Relaxed point defects in Nb2C (P-3m1)

Each is one defect in a periodic cell, named by the atoms that it adds and removes. Nearby atoms may have rearranged, and its site needn't be the most stable one. Unless it was free, the lattice is the bulk crystal's, which may come from another functional.

One interstitial He atom (C18HeNb36), relaxed in r2SCAN with the lattice free:
55
Lattice="-4.7081 -8.1547 0 0 16.3095 0 0 27.1825 -9.9918" pbc="T T T"
Nb -3.139 23.557 -8.778
Nb -1.569 26.277 -8.778
Nb -3.139 28.981 -8.761
Nb -0.088 29.046 -8.822
Nb -1.558 31.719 -8.761
Nb -3.139 34.329 -8.822
Nb -0.001 34.432 -8.778
Nb -1.481 37.2 -8.822
Nb -0.011 39.874 -8.761
He -3.139 19.934 -8.021
Nb -3.139 14.497 -6.268
Nb -4.701 17.219 -6.266
Nb -1.576 17.219 -6.266
Nb -0.007 19.938 -6.266
Nb -1.569 22.644 -6.266
Nb -3.139 25.37 -6.276
Nb -1.563 28.092 -6.266
Nb 0 30.799 -6.266
Nb -3.139 19.934 -6.126
C -3.139 10.874 -5.026
C -4.707 13.592 -5.019
C -1.571 13.592 -5.019
C -3.139 16.308 -5.019
C -0.001 16.309 -5.026
C -1.559 19.022 -4.981
C -3.139 21.758 -4.981
C -1.568 24.463 -5.026
C -0.011 27.176 -4.981
Nb -3.139 7.254 -3.774
Nb -4.703 9.964 -3.774
Nb -1.574 9.964 -3.774
Nb -3.139 12.684 -3.779
Nb -0.012 12.692 -3.753
Nb -1.569 15.404 -3.779
Nb -3.139 18.108 -3.753
Nb -1.557 20.847 -3.753
Nb -0.001 23.559 -3.779
Nb -4.703 -4.525 -1.279
Nb -3.139 -1.812 -1.275
Nb -4.706 0.899 -1.279
Nb -1.572 0.899 -1.279
Nb -3.139 3.624 -1.254
Nb -1.562 6.344 -1.279
Nb -3.139 9.061 -1.272
Nb -1.575 11.785 -1.279
Nb -0.007 14.499 -1.279
C -3.139 0 -0.032
C -4.689 2.729 -0.046
C -1.588 2.729 -0.046
C -3.139 5.415 -0.046
C 0 5.437 -0.032
C -4.705 8.157 -0.026
C -1.573 8.157 -0.026
C -3.139 10.869 -0.026
C -1.57 13.591 -0.032
